Relaxed structures from a DFT study of ClF3 adsorbed on bare Mo(110)

They can include metastable forms and reference structures, such as a clean host or a free molecule. Learned potentials proposed many of the starting structures, and made any amorphous part.

A slab (ClF3Mo64), relaxed in r2SCAN+rVV10 with the first 32 atoms held:
68
Lattice="10.8912 0 0 -3.6304 10.2683 0 0 0 28" pbc="T T F"
Mo 0.908 1.284 5
Mo 3.63 1.284 5
Mo 6.353 1.284 5
Mo 9.076 1.284 5
Mo 0 3.851 5
Mo 2.723 3.851 5
Mo 5.446 3.851 5
Mo 8.168 3.851 5
Mo -0.908 6.418 5
Mo 1.815 6.418 5
Mo 4.538 6.418 5
Mo 7.261 6.418 5
Mo -1.815 8.985 5
Mo 0.908 8.985 5
Mo 3.63 8.985 5
Mo 6.353 8.985 5
Mo 0 0 7.223
Mo 2.723 0 7.223
Mo 5.446 0 7.223
Mo 8.168 0 7.223
Mo -0.908 2.567 7.223
Mo 1.815 2.567 7.223
Mo 4.538 2.567 7.223
Mo 7.261 2.567 7.223
Mo -1.815 5.134 7.223
Mo 0.908 5.134 7.223
Mo 3.63 5.134 7.223
Mo 6.353 5.134 7.223
Mo -2.723 7.701 7.223
Mo 0 7.701 7.223
Mo 2.723 7.701 7.223
Mo 5.446 7.701 7.223
Mo 0.904 1.293 9.441
Mo 3.613 1.287 9.449
Mo 9.084 1.285 9.431
Mo 0.003 3.845 9.434
Mo 2.715 3.85 9.446
Mo 1.811 6.412 9.436
Mo 0.899 8.985 9.449
Mo 3.623 8.995 9.434
Mo 6.349 1.297 9.456
Mo 5.432 3.853 9.475
Mo 8.161 3.856 9.464
Mo -0.912 6.416 9.451
Mo 4.538 6.418 9.478
Mo 7.253 6.43 9.506
Mo -1.824 8.999 9.451
Mo 6.359 8.986 9.48
Mo 2.714 0.019 11.57
Mo 8.081 0.042 11.573
Mo 10.862 0.022 11.61
Mo 7.301 2.534 11.587
Mo 9.969 2.538 11.572
Mo 1.838 2.571 11.581
Mo 4.481 2.594 11.611
Mo -1.746 5.08 11.58
Mo 0.932 5.142 11.578
Mo 3.545 5.213 11.62
Mo -0.043 7.722 11.573
Mo 2.688 7.751 11.574
Mo 5.298 7.782 11.646
Mo 1.795 10.261 11.573
Mo 6.375 5.156 11.691
Mo -2.664 7.681 11.67
F 5.994 3.321 13.075
F 4.99 5.968 13.112
F 6.881 8.649 13.062
Cl 7.998 5.929 13.57

A slab (ClF3Mo64), relaxed in r2SCAN+rVV10 with the first 32 atoms held:
68
Lattice="10.8912 0 0 -3.6304 10.2683 0 0 0 28" pbc="T T F"
Mo 0.908 1.284 5
Mo 3.63 1.284 5
Mo 6.353 1.284 5
Mo 9.076 1.284 5
Mo 0 3.851 5
Mo 2.723 3.851 5
Mo 5.446 3.851 5
Mo 8.168 3.851 5
Mo -0.908 6.418 5
Mo 1.815 6.418 5
Mo 4.538 6.418 5
Mo 7.261 6.418 5
Mo -1.815 8.985 5
Mo 0.908 8.985 5
Mo 3.63 8.985 5
Mo 6.353 8.985 5
Mo 0 0 7.223
Mo 2.723 0 7.223
Mo 5.446 0 7.223
Mo 8.168 0 7.223
Mo -0.908 2.567 7.223
Mo 1.815 2.567 7.223
Mo 4.538 2.567 7.223
Mo 7.261 2.567 7.223
Mo -1.815 5.134 7.223
Mo 0.908 5.134 7.223
Mo 3.63 5.134 7.223
Mo 6.353 5.134 7.223
Mo -2.723 7.701 7.223
Mo 0 7.701 7.223
Mo 2.723 7.701 7.223
Mo 5.446 7.701 7.223
Mo 0.921 1.263 9.444
Mo 6.364 1.271 9.432
Mo 9.082 1.284 9.433
Mo 0.019 3.855 9.444
Mo -0.9 6.423 9.419
Mo 0.896 8.986 9.449
Mo 3.629 8.978 9.447
Mo 3.619 1.274 9.474
Mo 2.731 3.85 9.508
Mo 5.451 3.853 9.499
Mo 8.162 3.86 9.462
Mo 1.82 6.407 9.46
Mo 4.542 6.415 9.453
Mo 7.274 6.418 9.451
Mo -1.809 8.97 9.451
Mo 6.35 8.974 9.455
Mo 5.461 0.009 11.584
Mo 8.151 0.025 11.58
Mo -0.823 2.478 11.552
Mo 4.69 2.518 11.59
Mo 7.37 2.504 11.616
Mo -1.739 5.093 11.601
Mo 0.804 5.16 11.594
Mo -2.711 7.709 11.563
Mo 0.003 7.714 11.572
Mo 2.747 7.702 11.574
Mo 5.463 7.668 11.589
Mo 7.241 10.226 11.551
Mo 2.778 0.005 11.657
Mo 1.732 2.505 11.69
Mo 3.618 5.191 11.682
Mo 6.286 5.208 11.671
F 7.69 4.277 13.033
F 1.988 4.247 13.065
F 2.467 1.34 13.283
Cl 4.831 4.121 13.57

A slab (ClF3Mo64), relaxed in r2SCAN+rVV10 with the first 32 atoms held:
68
Lattice="10.8912 0 0 -3.6304 10.2683 0 0 0 28" pbc="T T F"
Mo 0.91 1.28 5
Mo 3.63 1.28 5
Mo 6.35 1.28 5
Mo 9.08 1.28 5
Mo 0 3.85 5
Mo 2.72 3.85 5
Mo 5.45 3.85 5
Mo 8.17 3.85 5
Mo -0.91 6.42 5
Mo 1.82 6.42 5
Mo 4.54 6.42 5
Mo 7.26 6.42 5
Mo -1.82 8.98 5
Mo 0.91 8.98 5
Mo 3.63 8.98 5
Mo 6.35 8.98 5
Mo 0 0 7.22
Mo 2.72 0 7.22
Mo 5.45 0 7.22
Mo 8.17 0 7.22
Mo 1.82 2.57 7.22
Mo 4.54 2.57 7.22
Mo 7.26 2.57 7.22
Mo 9.981 2.57 7.22
Mo 0.91 5.13 7.22
Mo 3.63 5.13 7.22
Mo 6.35 5.13 7.22
Mo 9.071 5.13 7.22
Mo -2.72 7.7 7.22
Mo 0 7.7 7.22
Mo 2.72 7.7 7.22
Mo 5.45 7.7 7.22
Mo 0.907 1.295 9.434
Mo 6.353 1.295 9.433
Mo 9.072 1.286 9.445
Mo 2.742 3.847 9.445
Mo 8.164 3.856 9.442
Mo 1.8 6.424 9.449
Mo 6.347 8.977 9.432
Mo 3.637 1.278 9.459
Mo 5.449 3.845 9.464
Mo -0.002 3.868 9.455
Mo -0.919 6.42 9.475
Mo 4.542 6.402 9.451
Mo 7.263 6.411 9.451
Mo -1.814 8.983 9.473
Mo 0.904 8.987 9.475
Mo 3.615 8.984 9.454
Mo 2.613 0.044 11.59
Mo 10.846 0.044 11.583
Mo 5.41 0.052 11.627
Mo 4.6 2.5 11.618
Mo 7.308 2.54 11.577
Mo -0.907 2.562 11.566
Mo 1.777 2.556 11.565
Mo 0.983 5.088 11.588
Mo 6.443 5.087 11.615
Mo 3.539 5.189 11.609
Mo 9.006 5.152 11.621
Mo 2.8 7.642 11.596
Mo 5.474 7.729 11.564
Mo 8.072 7.797 11.607
Mo 4.535 10.266 11.56
Mo 0.039 7.742 11.689
F 4.809 4.299 13.047
F -0.344 5.9 13.046
F -1.347 8.528 13.104
Cl 1.655 8.64 13.547

A slab (ClF3Mo64), relaxed in rev-vdW-DF2 with the first 32 atoms held:
68
Lattice="10.9054 0 0 -3.6351 10.2817 0 0 0 28.0364" pbc="T T F"
Mo 0.909 1.286 5.007
Mo 3.635 1.286 5.007
Mo 6.361 1.286 5.007
Mo 9.088 1.286 5.007
Mo 0 3.856 5.007
Mo 2.727 3.856 5.007
Mo 5.453 3.856 5.007
Mo 8.179 3.856 5.007
Mo -0.909 6.426 5.007
Mo 1.817 6.426 5.007
Mo 4.544 6.426 5.007
Mo 7.27 6.426 5.007
Mo -1.817 8.997 5.007
Mo 0.909 8.997 5.007
Mo 3.635 8.997 5.007
Mo 6.361 8.997 5.007
Mo 0 0 7.232
Mo 2.727 0 7.232
Mo 5.453 0 7.232
Mo 8.179 0 7.232
Mo -0.909 2.57 7.232
Mo 1.817 2.57 7.232
Mo 4.544 2.57 7.232
Mo 7.27 2.57 7.232
Mo -1.817 5.141 7.232
Mo 0.909 5.141 7.232
Mo 3.635 5.141 7.232
Mo 6.361 5.141 7.232
Mo -2.727 7.711 7.232
Mo 0 7.711 7.232
Mo 2.727 7.711 7.232
Mo 5.453 7.711 7.232
Mo 0.896 1.271 9.434
Mo 3.616 1.295 9.487
Mo 6.353 1.286 9.464
Mo 9.076 1.295 9.457
Mo 0.015 3.858 9.472
Mo 2.727 3.86 9.472
Mo 5.455 3.869 9.453
Mo 8.178 3.861 9.459
Mo -0.911 6.435 9.469
Mo 1.825 6.42 9.463
Mo 4.554 6.437 9.467
Mo 7.269 6.429 9.453
Mo -1.826 9 9.477
Mo 0.889 9.003 9.476
Mo 3.637 8.993 9.468
Mo 6.345 8.992 9.477
Mo 8.116 0.043 11.638
Mo -0.023 0.067 11.567
Mo 1.759 2.58 11.622
Mo 4.599 2.561 11.623
Mo 7.273 2.566 11.589
Mo 9.977 2.572 11.598
Mo 3.655 5.06 11.603
Mo 6.332 5.149 11.602
Mo 9.071 5.119 11.576
Mo 0.1 7.658 11.627
Mo 5.555 7.663 11.63
Mo 2.664 7.779 11.619
Mo 8.12 7.752 11.63
Mo 1.838 10.274 11.59
Mo 2.604 0.086 11.675
Mo 0.825 5.216 11.654
F 4.239 0.83 13.121
F 4.284 8.504 13.11
F -1.135 8.553 13.102
Cl 2.147 4.261 13.54

A slab (ClF3Mo64), relaxed in vdW-DF2 with the first 32 atoms held:
68
Lattice="11.1831 0 0 -3.7277 10.5435 0 0 0 28.7504" pbc="T T F"
Mo 0.932 1.318 5.134
Mo 3.727 1.318 5.134
Mo 6.523 1.318 5.134
Mo 9.319 1.318 5.134
Mo 0 3.954 5.134
Mo 2.796 3.954 5.134
Mo 5.592 3.954 5.134
Mo 8.387 3.954 5.134
Mo -0.932 6.59 5.134
Mo 1.864 6.59 5.134
Mo 4.66 6.59 5.134
Mo 7.456 6.59 5.134
Mo -1.864 9.226 5.134
Mo 0.932 9.226 5.134
Mo 3.727 9.226 5.134
Mo 6.523 9.226 5.134
Mo 0 0 7.417
Mo 2.796 0 7.417
Mo 5.592 0 7.417
Mo 8.387 0 7.417
Mo -0.932 2.636 7.417
Mo 1.864 2.636 7.417
Mo 4.66 2.636 7.417
Mo 7.456 2.636 7.417
Mo -1.864 5.272 7.417
Mo 0.932 5.272 7.417
Mo 3.727 5.272 7.417
Mo 6.523 5.272 7.417
Mo -2.796 7.907 7.417
Mo 0 7.907 7.417
Mo 2.796 7.907 7.417
Mo 5.592 7.907 7.417
Mo 0.916 1.306 9.673
Mo 3.706 1.328 9.736
Mo 6.511 1.318 9.703
Mo 9.306 1.326 9.703
Mo 0.021 3.957 9.716
Mo 2.794 3.959 9.726
Mo 5.598 3.966 9.693
Mo 8.385 3.962 9.701
Mo -0.933 6.6 9.712
Mo 1.874 6.584 9.709
Mo 4.668 6.597 9.718
Mo 7.456 6.594 9.693
Mo -1.872 9.23 9.723
Mo 0.91 9.233 9.723
Mo 3.733 9.22 9.708
Mo 6.504 9.22 9.721
Mo -0.021 0.067 11.866
Mo 8.312 0.074 11.935
Mo 1.8 2.625 11.933
Mo 7.459 2.633 11.884
Mo 10.236 2.637 11.887
Mo 4.731 2.651 11.921
Mo 3.767 5.17 11.902
Mo 9.301 5.244 11.869
Mo 6.493 5.288 11.902
Mo 0.131 7.829 11.939
Mo 5.728 7.839 11.941
Mo 8.305 7.945 11.934
Mo 2.717 7.995 11.924
Mo 1.909 10.524 11.889
Mo 2.628 0.119 11.982
Mo 0.833 5.363 11.96
F 4.357 0.848 13.427
F 4.394 8.67 13.431
F -1.144 8.768 13.412
Cl 2.171 4.386 13.931
